Relaxed structures: amorphous Hf0.5Ta0.5O1.93N0.21 on 4H-SiC

The learned potential PET-MAD made the insulator by melting and quenching. DFT then relaxed each cell, the stacks only partly.

A periodic stack with two interfaces, and hydrogen caps where the channel is cut (C120H24Hf15N7O69Si120Ta15), relaxed in r2SCAN:
370
Lattice="9.2284 5.328 0 -9.2284 5.328 0 0 0 44.648" pbc="T T T"
Si 0.022 0.025 -0.004
Si -4.611 2.692 0.01
Si 4.629 2.672 0.006
Si 0.022 5.348 -0.002
Si 6.174 5.342 0.043
Si 3.085 5.37 0.005
Si 1.533 8.011 0.023
Si -1.514 2.662 0.088
C -3.077 1.79 0.64
C 0.03 1.792 0.636
C 3.094 1.8 0.609
C -7.68 4.46 0.629
C -4.62 4.451 0.628
C -1.53 4.451 0.615
C 1.561 4.461 0.61
C 4.625 4.455 0.614
C 7.706 4.451 0.631
C -3.06 7.1 0.591
C -0.01 7.121 0.618
C 3.083 7.137 0.628
Si 0.011 1.777 2.513
Si 3.077 1.782 2.498
Si -7.689 4.445 2.511
Si -4.618 4.44 2.514
Si -1.536 4.442 2.511
Si 1.544 4.439 2.497
Si 4.613 4.44 2.511
Si -3.071 7.1 2.502
Si -0.005 7.107 2.509
Si 3.077 7.112 2.516
Si 6.15 7.104 2.527
Si -1.532 9.768 2.516
C -1.538 0.888 3.142
C 1.538 0.888 3.142
C -6.152 3.552 3.142
C -3.076 3.552 3.142
C 0 3.552 3.142
C 3.076 3.552 3.142
C 6.152 3.552 3.142
C -4.614 6.216 3.142
C -1.538 6.216 3.142
C 1.538 6.216 3.142
C 4.614 6.216 3.142
C 0 8.88 3.142
Si -1.538 0.888 5.036
Si 1.538 0.888 5.036
Si -6.152 3.552 5.036
Si -3.076 3.552 5.036
Si 0 3.552 5.036
Si 3.076 3.552 5.036
Si 6.152 3.552 5.036
Si -4.614 6.216 5.036
Si -1.538 6.216 5.036
Si 1.538 6.216 5.036
Si 4.614 6.216 5.036
Si 0 8.88 5.036
C -3.076 1.776 5.666
C 0 1.776 5.666
C 3.076 1.776 5.666
C -7.69 4.44 5.666
C -4.614 4.44 5.666
C -1.538 4.44 5.666
C 1.538 4.44 5.666
C 4.614 4.44 5.666
C 7.69 4.44 5.666
C -3.076 7.104 5.666
C 0 7.104 5.666
C 3.076 7.104 5.666
Si -3.076 1.776 7.554
Si 0 1.776 7.554
Si 3.076 1.776 7.554
Si -7.69 4.44 7.554
Si -4.614 4.44 7.554
Si -1.538 4.44 7.554
Si 1.538 4.44 7.554
Si 4.614 4.44 7.554
Si 7.69 4.44 7.554
Si -3.076 7.104 7.554
Si 0 7.104 7.554
Si 3.076 7.104 7.554
C 0 0 8.178
C -4.614 2.664 8.178
C -1.538 2.664 8.178
C 1.538 2.664 8.178
C 4.614 2.664 8.178
C -6.152 5.328 8.178
C -3.076 5.328 8.178
C 0 5.328 8.178
C 3.076 5.328 8.178
C 6.152 5.328 8.178
C -1.538 7.992 8.178
C 1.538 7.992 8.178
Si 0 0 10.071
Si -4.614 2.664 10.071
Si -1.538 2.664 10.071
Si 1.538 2.664 10.071
Si 4.614 2.664 10.071
Si -6.152 5.328 10.071
Si -3.076 5.328 10.071
Si 0 5.328 10.071
Si 3.076 5.328 10.071
Si 6.152 5.328 10.071
Si -1.538 7.992 10.071
Si 1.538 7.992 10.071
C -3.076 1.776 10.702
C 0 1.776 10.702
C 3.076 1.776 10.702
C -7.69 4.44 10.702
C -4.614 4.44 10.702
C -1.538 4.44 10.702
C 1.538 4.44 10.702
C 4.614 4.44 10.702
C 7.69 4.44 10.702
C -3.076 7.104 10.702
C 0 7.104 10.702
C 3.076 7.104 10.702
H -3.076 1.776 11.772
H 0 1.776 11.772
H 3.076 1.776 11.772
H -7.69 4.44 11.772
H -4.614 4.44 11.772
H -1.538 4.44 11.772
H 1.538 4.44 11.772
H 4.614 4.44 11.772
H 7.69 4.44 11.772
H -3.076 7.104 11.772
H 0 7.104 11.772
H 3.076 7.104 11.772
H -3.076 1.776 15.632
H 0 1.776 15.632
H 3.076 1.776 15.632
H -7.69 4.44 15.632
H -4.614 4.44 15.632
H -1.538 4.44 15.632
H 1.538 4.44 15.632
H 4.614 4.44 15.632
H 7.69 4.44 15.632
H -3.076 7.104 15.632
H 0 7.104 15.632
H 3.076 7.104 15.632
C -3.076 1.776 16.702
C 0 1.776 16.702
C 3.076 1.776 16.702
C -7.69 4.44 16.702
C -4.614 4.44 16.702
C -1.538 4.44 16.702
C 1.538 4.44 16.702
C 4.614 4.44 16.702
C 7.69 4.44 16.702
C -3.076 7.104 16.702
C 0 7.104 16.702
C 3.076 7.104 16.702
Si 0 0 17.333
Si -4.614 2.664 17.333
Si -1.538 2.664 17.333
Si 1.538 2.664 17.333
Si 4.614 2.664 17.333
Si -6.152 5.328 17.333
Si -3.076 5.328 17.333
Si 0 5.328 17.333
Si 3.076 5.328 17.333
Si 6.152 5.328 17.333
Si -1.538 7.992 17.333
Si 1.538 7.992 17.333
C 0 0 19.227
C -4.614 2.664 19.227
C -1.538 2.664 19.227
C 1.538 2.664 19.227
C 4.614 2.664 19.227
C -6.152 5.328 19.227
C -3.076 5.328 19.227
C 0 5.328 19.227
C 3.076 5.328 19.227
C 6.152 5.328 19.227
C -1.538 7.992 19.227
C 1.538 7.992 19.227
Si -3.076 1.776 19.85
Si 0 1.776 19.85
Si 3.076 1.776 19.85
Si -7.69 4.44 19.85
Si -4.614 4.44 19.85
Si -1.538 4.44 19.85
Si 1.538 4.44 19.85
Si 4.614 4.44 19.85
Si 7.69 4.44 19.85
Si -3.076 7.104 19.85
Si 0 7.104 19.85
Si 3.076 7.104 19.85
C -3.076 1.776 21.738
C 0 1.776 21.738
C 3.076 1.776 21.738
C -7.69 4.44 21.738
C -4.614 4.44 21.738
C -1.538 4.44 21.738
C 1.538 4.44 21.738
C 4.614 4.44 21.738
C 7.69 4.44 21.738
C -3.076 7.104 21.738
C 0 7.104 21.738
C 3.076 7.104 21.738
Si -1.538 0.888 22.369
Si 1.538 0.888 22.369
Si -6.152 3.552 22.369
Si -3.076 3.552 22.369
Si 0 3.552 22.369
Si 3.076 3.552 22.369
Si 6.152 3.552 22.369
Si -4.614 6.216 22.369
Si -1.538 6.216 22.369
Si 1.538 6.216 22.369
Si 4.614 6.216 22.369
Si 0 8.88 22.369
C -1.538 0.888 24.262
C 1.538 0.888 24.262
C -6.152 3.552 24.262
C -3.076 3.552 24.262
C 0 3.552 24.262
C 3.076 3.552 24.262
C 6.152 3.552 24.262
C -4.614 6.216 24.262
C -1.538 6.216 24.262
C 1.538 6.216 24.262
C 4.614 6.216 24.262
C 0 8.88 24.262
Si 0.001 1.779 24.896
Si -4.618 4.435 24.891
Si -1.542 4.429 24.864
Si 1.538 4.43 24.89
Si 4.615 4.434 24.885
Si -6.152 7.099 24.9
Si -3.079 7.102 24.889
Si 0.002 7.1 24.867
Si 3.07 7.109 24.888
Si 6.147 7.097 24.935
Si -1.533 9.766 24.892
Si 1.534 9.767 24.899
C -1.56 4.404 26.734
C -0.009 7.074 26.742
C -0.001 1.779 26.784
C -4.628 4.421 26.777
C 1.535 4.415 26.788
C 4.606 4.416 26.757
C -6.148 7.075 26.797
C -3.08 7.088 26.789
C 3.045 7.113 26.768
C -1.523 9.747 26.776
C 1.516 9.761 26.808
C 6.13 7.071 26.901
Si -3.088 5.293 27.347
Si -0.035 5.296 27.308
Si 3.092 5.339 27.338
Si -0.021 0.017 27.413
Si -1.536 2.648 27.422
Si 6.148 5.237 27.45
Si -6.159 5.299 27.411
Si -4.62 7.977 27.412
Si -1.527 7.962 27.365
Si 1.487 7.977 27.394
Si 1.56 2.623 27.469
Si 4.555 7.987 27.476
O 6.195 4.871 29.022
O -2.988 5.151 28.99
O -0.123 5.237 28.967
O 3.081 5.387 28.963
O -1.429 7.867 29.003
O -0.069 0.221 29.064
O -1.392 2.755 29.101
O -6.179 5.243 29.068
O -4.607 7.93 29.062
O 1.315 8.037 29.064
O 4.294 8.091 29.075
N 1.624 2.597 29.21
Hf 1.648 4.578 29.984
Ta -1.762 4.522 30.293
Ta 0.044 1.65 30.35
Hf 2.937 8.702 30.419
Ta 5.881 3.621 30.527
Ta -0.206 7.645 30.537
Hf -5.836 6.681 30.559
O -0.091 3.635 31.101
O -1.423 6.133 31.12
O 1.07 6.286 31.095
O 1.546 1.14 31.42
O 5.031 4.953 31.372
O -4.295 7.562 31.433
O -1.597 8.757 31.36
O 0.989 8.927 31.493
O -2.814 3.63 31.563
N -5.474 4.854 31.578
O 2.551 4.213 31.71
O -0.913 0.911 31.789
O 3.763 7.548 31.892
Ta 3.535 5.737 32.599
Ta -4.249 3.932 32.769
Hf 0.226 10.318 32.909
Hf 0.678 4.517 32.976
O -3.611 5.383 33.667
O 1.123 2.898 33.815
N 1.988 5.871 33.751
O -0.988 4.939 33.935
O 4.759 5.464 33.898
O -0.923 9.32 34.123
O -4.209 2.74 34.298
O -8.138 5.658 34.546
Ta -2.23 5.872 35.021
O -3.027 7.638 34.961
O 1.937 8.374 35.265
Ta 5.163 6.576 35.541
Hf 0.919 2.434 35.721
Hf 1.49 6.505 35.693
O -0.695 6.948 35.737
O 6.46 5.176 35.826
Ta -1.827 8.843 35.754
O -1.033 2.092 35.95
O 1.283 4.417 36.202
O 3.524 6.196 36.163
Hf -7.645 4.656 36.321
O -2.921 4.873 36.364
O 2.053 1.2 36.754
O -3.524 2.299 37.099
O -0.196 9.373 37.122
O -2.66 8.463 37.545
Ta -1.477 2.249 37.8
O -6.225 3.859 37.819
O 1.533 6.506 37.906
O 0.309 2.907 38.037
Hf -4.048 4.223 38.038
O -4.472 6.179 37.998
O 3.547 3.725 38.257
Hf 1.706 4.459 38.259
O -2.227 3.711 38.67
O 7.638 5.907 38.657
Hf -1.477 9.204 38.897
Ta -4.682 7.658 39.039
Hf 1.957 8.071 39.164
O -0.031 8.061 39.828
N -3.052 7.933 40.126
O -4.271 4.397 40.164
O 1.338 4.614 40.181
O -5.909 7.101 40.32
N 3.16 7.175 40.427
O -7.671 4.529 40.645
O 0.02 1.864 40.827
O 7.634 4.608 40.944
O 4.775 4.736 40.933
O -3.114 1.868 41.089
O -1.563 4.207 41.051
Ta -3.252 3.867 41.588
Hf -7.228 6.343 41.642
Hf 0.359 3.941 41.681
Ta 4.248 6.416 41.671
Ta -1.355 1.069 41.78
Ta 5.998 3.521 41.764
Hf 0.215 8.872 41.775
N -0.012 0.066 42.894
N 1.565 2.679 42.855
O -1.582 8.168 42.94
O -4.539 2.693 42.978
O -3.204 5.17 43.005
O 0.061 5.346 43.029
O -6.18 5.418 43.014
O 6.244 5.36 43.022
O 3.179 5.577 43.028
O 1.419 8.043 43.047
O -4.422 8.054 43.004
O -1.521 2.559 43.072
Si 1.567 2.692 44.553
Si -3.087 5.312 44.636
Si -6.147 5.354 44.64
Si -1.536 8.013 44.628

A periodic stack with two interfaces, and hydrogen caps where the channel is cut (C120H24Hf15N7O69Si120Ta15), relaxed in r2SCAN:
370
Lattice="9.2284 5.328 0 -9.2284 5.328 0 0 0 43.6152" pbc="T T T"
Si -6.137 5.338 0.002
Si -3.054 5.332 0.041
Si 6.182 5.313 0.02
Si -4.549 7.995 0.017
Si -1.486 8.014 0.035
Si 0.004 0.016 0.092
C 1.555 4.444 0.492
C 0.039 1.798 0.623
C -4.6 4.433 0.602
C -1.529 4.425 0.624
C 4.637 4.438 0.628
C -7.674 4.454 0.636
C -6.106 7.114 0.605
C -3.029 7.104 0.639
C 0.022 7.099 0.631
C 3.071 7.109 0.609
C 6.156 7.097 0.593
C -1.525 9.774 0.679
Si 0.01 1.783 2.511
Si -7.685 4.441 2.52
Si -4.612 4.434 2.504
Si -1.537 4.435 2.514
Si 1.541 4.44 2.466
Si 4.618 4.44 2.514
Si 7.689 4.44 2.541
Si -6.144 7.106 2.504
Si -3.067 7.104 2.524
Si 0.005 7.101 2.515
Si 3.075 7.104 2.499
Si 6.15 7.102 2.499
C -1.538 0.888 3.142
C 1.538 0.888 3.142
C -6.152 3.552 3.142
C -3.076 3.552 3.142
C 0 3.552 3.142
C 3.076 3.552 3.142
C 6.152 3.552 3.142
C -4.614 6.216 3.142
C -1.538 6.216 3.142
C 1.538 6.216 3.142
C 4.614 6.216 3.142
C 0 8.88 3.142
Si -1.538 0.888 5.036
Si 1.538 0.888 5.036
Si -6.152 3.552 5.036
Si -3.076 3.552 5.036
Si 0 3.552 5.036
Si 3.076 3.552 5.036
Si 6.152 3.552 5.036
Si -4.614 6.216 5.036
Si -1.538 6.216 5.036
Si 1.538 6.216 5.036
Si 4.614 6.216 5.036
Si 0 8.88 5.036
C -3.076 1.776 5.666
C 0 1.776 5.666
C 3.076 1.776 5.666
C -7.69 4.44 5.666
C -4.614 4.44 5.666
C -1.538 4.44 5.666
C 1.538 4.44 5.666
C 4.614 4.44 5.666
C 7.69 4.44 5.666
C -3.076 7.104 5.666
C 0 7.104 5.666
C 3.076 7.104 5.666
Si -3.076 1.776 7.554
Si 0 1.776 7.554
Si 3.076 1.776 7.554
Si -7.69 4.44 7.554
Si -4.614 4.44 7.554
Si -1.538 4.44 7.554
Si 1.538 4.44 7.554
Si 4.614 4.44 7.554
Si 7.69 4.44 7.554
Si -3.076 7.104 7.554
Si 0 7.104 7.554
Si 3.076 7.104 7.554
C 0 0 8.178
C -4.614 2.664 8.178
C -1.538 2.664 8.178
C 1.538 2.664 8.178
C 4.614 2.664 8.178
C -6.152 5.328 8.178
C -3.076 5.328 8.178
C 0 5.328 8.178
C 3.076 5.328 8.178
C 6.152 5.328 8.178
C -1.538 7.992 8.178
C 1.538 7.992 8.178
Si 0 0 10.071
Si -4.614 2.664 10.071
Si -1.538 2.664 10.071
Si 1.538 2.664 10.071
Si 4.614 2.664 10.071
Si -6.152 5.328 10.071
Si -3.076 5.328 10.071
Si 0 5.328 10.071
Si 3.076 5.328 10.071
Si 6.152 5.328 10.071
Si -1.538 7.992 10.071
Si 1.538 7.992 10.071
C -3.076 1.776 10.702
C 0 1.776 10.702
C 3.076 1.776 10.702
C -7.69 4.44 10.702
C -4.614 4.44 10.702
C -1.538 4.44 10.702
C 1.538 4.44 10.702
C 4.614 4.44 10.702
C 7.69 4.44 10.702
C -3.076 7.104 10.702
C 0 7.104 10.702
C 3.076 7.104 10.702
H -3.076 1.776 11.772
H 0 1.776 11.772
H 3.076 1.776 11.772
H -7.69 4.44 11.772
H -4.614 4.44 11.772
H -1.538 4.44 11.772
H 1.538 4.44 11.772
H 4.614 4.44 11.772
H 7.69 4.44 11.772
H -3.076 7.104 11.772
H 0 7.104 11.772
H 3.076 7.104 11.772
H -3.076 1.776 15.632
H 0 1.776 15.632
H 3.076 1.776 15.632
H -7.69 4.44 15.632
H -4.614 4.44 15.632
H -1.538 4.44 15.632
H 1.538 4.44 15.632
H 4.614 4.44 15.632
H 7.69 4.44 15.632
H -3.076 7.104 15.632
H 0 7.104 15.632
H 3.076 7.104 15.632
C -3.076 1.776 16.702
C 0 1.776 16.702
C 3.076 1.776 16.702
C -7.69 4.44 16.702
C -4.614 4.44 16.702
C -1.538 4.44 16.702
C 1.538 4.44 16.702
C 4.614 4.44 16.702
C 7.69 4.44 16.702
C -3.076 7.104 16.702
C 0 7.104 16.702
C 3.076 7.104 16.702
Si 0 0 17.333
Si -4.614 2.664 17.333
Si -1.538 2.664 17.333
Si 1.538 2.664 17.333
Si 4.614 2.664 17.333
Si -6.152 5.328 17.333
Si -3.076 5.328 17.333
Si 0 5.328 17.333
Si 3.076 5.328 17.333
Si 6.152 5.328 17.333
Si -1.538 7.992 17.333
Si 1.538 7.992 17.333
C 0 0 19.227
C -4.614 2.664 19.227
C -1.538 2.664 19.227
C 1.538 2.664 19.227
C 4.614 2.664 19.227
C -6.152 5.328 19.227
C -3.076 5.328 19.227
C 0 5.328 19.227
C 3.076 5.328 19.227
C 6.152 5.328 19.227
C -1.538 7.992 19.227
C 1.538 7.992 19.227
Si -3.076 1.776 19.85
Si 0 1.776 19.85
Si 3.076 1.776 19.85
Si -7.69 4.44 19.85
Si -4.614 4.44 19.85
Si -1.538 4.44 19.85
Si 1.538 4.44 19.85
Si 4.614 4.44 19.85
Si 7.69 4.44 19.85
Si -3.076 7.104 19.85
Si 0 7.104 19.85
Si 3.076 7.104 19.85
C -3.076 1.776 21.738
C 0 1.776 21.738
C 3.076 1.776 21.738
C -7.69 4.44 21.738
C -4.614 4.44 21.738
C -1.538 4.44 21.738
C 1.538 4.44 21.738
C 4.614 4.44 21.738
C 7.69 4.44 21.738
C -3.076 7.104 21.738
C 0 7.104 21.738
C 3.076 7.104 21.738
Si -1.538 0.888 22.369
Si 1.538 0.888 22.369
Si -6.152 3.552 22.369
Si -3.076 3.552 22.369
Si 0 3.552 22.369
Si 3.076 3.552 22.369
Si 6.152 3.552 22.369
Si -4.614 6.216 22.369
Si -1.538 6.216 22.369
Si 1.538 6.216 22.369
Si 4.614 6.216 22.369
Si 0 8.88 22.369
C -1.538 0.888 24.262
C 1.538 0.888 24.262
C -6.152 3.552 24.262
C -3.076 3.552 24.262
C 0 3.552 24.262
C 3.076 3.552 24.262
C 6.152 3.552 24.262
C -4.614 6.216 24.262
C -1.538 6.216 24.262
C 1.538 6.216 24.262
C 4.614 6.216 24.262
C 0 8.88 24.262
Si -0.003 1.771 24.893
Si 3.071 1.777 24.94
Si -4.616 4.443 24.897
Si -1.54 4.444 24.873
Si 1.536 4.435 24.896
Si 4.611 4.429 24.889
Si 7.687 4.441 24.888
Si -3.08 7.106 24.891
Si -0.003 7.103 24.898
Si 3.074 7.105 24.909
Si 6.144 7.099 24.876
Si 1.535 9.764 24.897
C -1.553 4.447 26.745
C 6.114 7.09 26.748
C -0.031 1.762 26.782
C 1.522 4.432 26.779
C 4.595 4.408 26.77
C 7.668 4.446 26.783
C -4.623 4.452 26.793
C -3.092 7.108 26.777
C -0.019 7.1 26.797
C 3.064 7.104 26.825
C 1.517 9.752 26.79
C 3.046 1.773 26.896
Si -1.591 2.664 27.338
Si -4.614 2.673 27.412
Si -3.073 5.343 27.362
Si -0.015 5.315 27.378
Si 3.069 5.301 27.389
Si 6.1 5.323 27.365
Si -1.559 7.996 27.42
Si 1.51 7.975 27.44
Si -0.016 10.645 27.374
Si 1.468 2.673 27.487
Si -6.18 5.295 27.463
Si -4.615 7.979 27.482
O -1.718 2.777 28.94
O -4.477 2.793 29.044
O 3.133 5.227 29.007
O -0.03 5.266 29.028
O 6.049 5.283 29.021
O 1.189 2.731 29.087
O -6.258 5.082 29.084
O -3.052 5.439 29.057
O -4.454 7.959 29.147
O 1.423 7.974 29.101
N -1.671 8.057 29.139
O -0.038 10.522 29.078
Ta 7.563 4.728 30.233
Hf -0.345 3.301 30.309
Ta -3.811 4.034 30.371
Ta -2.948 7.266 30.351
Hf 1.617 9.687 30.425
Hf 0.767 6.322 30.622
Hf 4.14 4.792 30.656
O 6.069 3.672 31.19
O 7.233 6.194 31.225
O -4.023 5.845 31.321
O 2.567 5.84 31.385
O 3.167 3.227 31.53
N -2.482 3.361 31.472
O -5.343 3.638 31.513
O 0.253 4.699 31.52
O -1.242 6.981 31.527
O -0.281 9.615 31.485
O 1.489 8.065 31.645
O 0.323 2.029 31.684
O -6.866 5.757 31.765
O 4.85 6.203 31.988
Ta 1.951 2.252 32.498
Ta -2.79 1.858 32.789
Hf 3.046 7.171 32.919
Ta -5.345 5.042 33.031
Hf -0.357 8.066 32.977
N 1.02 6.765 33.675
O 7.168 5.65 33.808
O -6.365 3.78 33.867
O -6.08 6.671 33.927
O 1.63 3.454 34.021
O -3.787 5.033 33.995
O 4.928 7.603 33.973
O -1.818 2.756 34.305
O 0.574 0.981 34.422
O -1.531 8.204 34.514
O 3.148 5.961 34.681
O -0.649 5.056 34.789
Ta 1.198 5.202 34.788
Ta -1.181 1.041 35.304
Hf -2.44 4.617 35.458
Ta 2.036 1.643 35.604
Hf 4.342 7.108 35.916
O -2.629 6.426 36.191
O 3.206 2.929 36.263
O 8.04 4.786 36.27
Ta -1.874 8.154 36.409
O -2.758 1.656 36.532
O 0.394 2.266 36.562
O -6.762 5.494 36.577
O -4.261 3.728 36.821
N 1.235 5.09 36.844
O 2.621 7.822 36.849
O -1.521 4.011 37.234
O 4.218 5.685 37.252
O 5.817 3.358 37.391
O -0.418 7.637 37.447
Hf 3.977 3.897 37.838
Ta 0.381 3.699 37.94
Hf -6.046 4.216 37.947
Hf 1.331 6.841 38.039
Hf -2.862 2.814 38.245
N 2.04 3.032 38.918
O -0.904 2.483 39.1
O 1.534 8.765 39.069
O -0.122 5.376 39.222
O -4.841 3.047 39.26
N -5.633 5.724 39.41
O 2.704 6.332 39.5
O -2.713 4.397 39.736
O 6.097 6.642 39.714
O 4.785 4.339 39.801
O 0.757 0.572 39.908
O -2.431 7.184 39.894
O -1.454 9.751 39.958
Ta 2.283 1.612 40.195
Ta -1.521 5.634 40.483
Ta 4.236 6.46 40.529
Hf -1.287 1.173 40.578
Ta -3.022 8.837 40.75
Hf 0.415 9.238 40.669
Hf -4.597 4.467 40.796
N 4.491 7.96 41.826
O 1.751 2.477 41.893
O -1.482 2.557 41.979
O 6.262 5.216 41.958
O -3.067 5.348 41.985
O -6.089 5.352 41.968
O -0.311 5.428 41.957
O 3.398 5.455 41.952
O -4.293 8.049 41.992
O -1.424 8.141 42
O 1.401 8.14 41.98
O 9.137 5.353 42.071
Si 1.596 2.638 43.525
Si -1.517 2.648 43.608
Si -0.027 5.34 43.582
Si 3.131 5.351 43.565
Si 1.536 8.008 43.604
Si 4.602 7.973 43.552
